Relaxed crystal structures

Dy2CdS4 (Fd-3m), relaxed in r2SCAN+rVV10:
{"group": "Fd-3m", "origin": 2, "cell": {"a": 11.189}, "sites": [["Dy", "16c", 0, 0, 0], ["Cd", "8b", 0.375, 0.375, 0.375], ["S", "32e", 0.2433, 0.2433, 0.2433]]}
